Relaxed surfaces of Ge3TeSe2 (P3m1)

Miller indices refer to the conventional cell with roughly a = 4.1 Å, c = 10.5 Å. A slab's termination, or an adsorbate's site, needn't be the most stable one. Unless it was free, the lattice is the bulk crystal's, which may come from another functional.

A (10-12) slab (15 Ge, 10 Se and 5 Te atoms), relaxed in r2SCAN+D4 with the first 6 atoms held:
30
Lattice="4.0048 0 0 0 12.7368 0 0 0 26.2538" pbc="T T F"
Se 0 8.791 12.948
Te 0 0.41 13.019
Se 0 4.681 13.036
Ge 2.002 7.082 13.217
Ge 2.002 11.237 13.158
Ge 2.002 2.975 13.306
Te 0 4.623 7.181
Se 0 0.191 7.383
Ge 2.002 2.758 7.375
Se 0 8.802 7.427
Ge 2.002 11.263 7.485
Ge 2.002 7.16 7.559
Ge 0 0.55 9.944
Ge 0 5.025 10.006
Ge 0 9.163 10.012
Se 2.002 10.885 10.048
Te 2.002 2.486 10.13
Se 2.002 6.748 10.115
Ge 0 4.956 16.033
Se 2.002 6.703 16.037
Ge 0 9.116 15.996
Te 2.002 11.061 16.026
Ge 0 0.805 16.056
Se 2.002 2.553 16.066
Ge 2.002 7.022 18.648
Se 0 0.446 18.741
Ge 2.002 2.945 18.654
Se 0 4.573 18.662
Te 0 8.875 18.836
Ge 2.002 11.572 18.794

A (11-20) slab (18 Ge, 12 Se and 6 Te atoms), relaxed in r2SCAN+D4:
36
Lattice="6.9365 0 0 0 10.6822 0 0 0 24.272" pbc="T T F"
Te 3.539 5.031 6.928
Se 1.269 1.336 7.244
Ge 5.677 3.354 7.181
Se 5.864 8.613 7.227
Ge 0.938 7.211 7.255
Ge 3.28 10.634 7.283
Ge 4.509 7.079 8.732
Se 4.75 1.501 8.843
Ge 2.351 3.479 8.86
Se 2.355 8.597 8.901
Ge 6.878 10.647 8.892
Te 0.047 5.03 8.989
Te 3.549 5.058 11.138
Se 1.243 1.375 11.267
Ge 5.755 3.452 11.273
Ge 1.121 7.282 11.328
Se 5.933 8.685 11.284
Ge 3.373 10.654 11.32
Ge 4.59 7.282 12.944
Se 4.711 1.375 13.005
Ge 2.287 3.452 12.999
Se 2.464 8.685 12.988
Ge 6.841 10.654 12.952
Te 0.081 5.058 13.134
Te 3.515 5.03 15.283
Se 1.282 1.501 15.429
Ge 5.82 3.479 15.412
Se 5.824 8.597 15.371
Ge 3.41 10.647 15.38
Ge 1.041 7.079 15.54
Se 4.737 1.336 17.028
Ge 4.407 7.211 17.017
Se 2.395 8.613 17.045
Ge 6.748 10.634 16.989
Ge 2.208 3.354 17.091
Te 0.071 5.031 17.344

A (10-13) slab (15 Ge, 10 Se and 5 Te atoms), relaxed in r2SCAN+D4 with the first 10 atoms held:
30
Lattice="4.0048 0 0 2.0024 14.9121 0 0 0 25.9992" pbc="T T F"
Ge 4.005 7.662 11.346
Se 2.002 9.391 11.416
Ge 4.005 11.749 12.099
Te 2.002 13.649 12.336
Ge 2.002 1.196 13.117
Se 4.005 2.922 13.185
Ge 2.002 5.243 13.831
Se 4.005 6.971 13.9
Ge 2.002 9.329 14.583
Te 4.005 11.229 14.82
Ge 2.005 1.801 7.38
Te 4.008 3.632 7.441
Ge 2.005 6.211 8.283
Se 4.008 7.806 8.533
Ge 2.003 10.237 8.998
Se 4.007 11.871 9.337
Ge 2.003 14.21 9.673
Te 2.005 1.204 10.11
Ge 4.006 3.644 10.425
Se 2.005 5.316 10.702
Ge 2.002 13.669 15.715
Se 2.004 0.437 15.952
Ge 4.003 2.84 16.183
Se 2.003 4.506 16.346
Ge 4.003 6.794 16.579
Te 2.002 8.566 17.25
Ge 4.003 11.167 17.633
Se 2.001 12.769 18.067
Ge 2.002 0.647 18.581
Se 4.004 2.268 18.714

A (10-11) slab (30 Ge, 20 Se and 10 Te atoms), relaxed in r2SCAN+D4 with the first 30 atoms held:
60
Lattice="8.0096 0 0 2.0024 11.2312 0 0 0 30.7538" pbc="T T F"
Ge 4.005 6.23 11.579
Ge 8.01 6.23 11.579
Te 2.002 3.678 11.966
Te 6.007 3.678 11.966
Ge 4.005 1.87 12.595
Ge 8.01 1.87 12.595
Se 4.005 10.683 13.025
Se 8.01 10.683 13.025
Ge 2.002 9.103 13.728
Ge 6.007 9.103 13.728
Se 4.005 6.736 14.175
Se 8.01 6.736 14.175
Ge 2.002 5.159 14.878
Ge 6.007 5.159 14.878
Te 4.005 2.607 15.265
Te 8.01 2.607 15.265
Ge 2.002 0.799 15.893
Ge 6.007 0.799 15.893
Se 2.002 9.612 16.324
Se 6.007 9.612 16.324
Ge 4.005 8.032 17.026
Ge 8.01 8.032 17.026
Se 2.002 5.665 17.473
Se 6.007 5.665 17.473
Ge 4.005 4.087 18.177
Ge 8.01 4.087 18.177
Te 2.002 1.536 18.564
Te 6.007 1.536 18.564
Ge 2.002 10.959 19.192
Ge 6.007 10.959 19.192
Ge 1.984 10.771 7.454
Se 3.845 9.105 7.732
Se 8.041 8.997 7.756
Ge 2.023 7.467 8.405
Ge 6.198 7.316 8.486
Te 3.99 4.967 8.603
Te 7.957 5.005 8.56
Ge 2.017 3.249 9.232
Ge 5.982 3.214 9.218
Se 7.988 0.51 9.782
Se 3.978 0.653 9.803
Ge 4.107 10.239 10.287
Ge 7.87 10.263 10.31
Se 2.004 7.828 11.026
Se 6.028 7.85 10.967
Se 3.994 8.502 19.819
Se 8.021 8.544 19.847
Ge 2.024 6.805 20.42
Ge 6.023 6.883 20.363
Se 8.012 4.295 20.789
Se 3.992 4.421 20.769
Ge 2.022 2.773 21.146
Ge 6.25 2.497 21.218
Te 3.962 0.099 21.925
Te 8.016 0.275 21.909
Ge 8.048 9.625 22.234
Ge 4.12 9.183 22.345
Se 2.046 7.108 22.88
Se 5.86 7.251 22.863
Ge 3.959 5.62 23.221
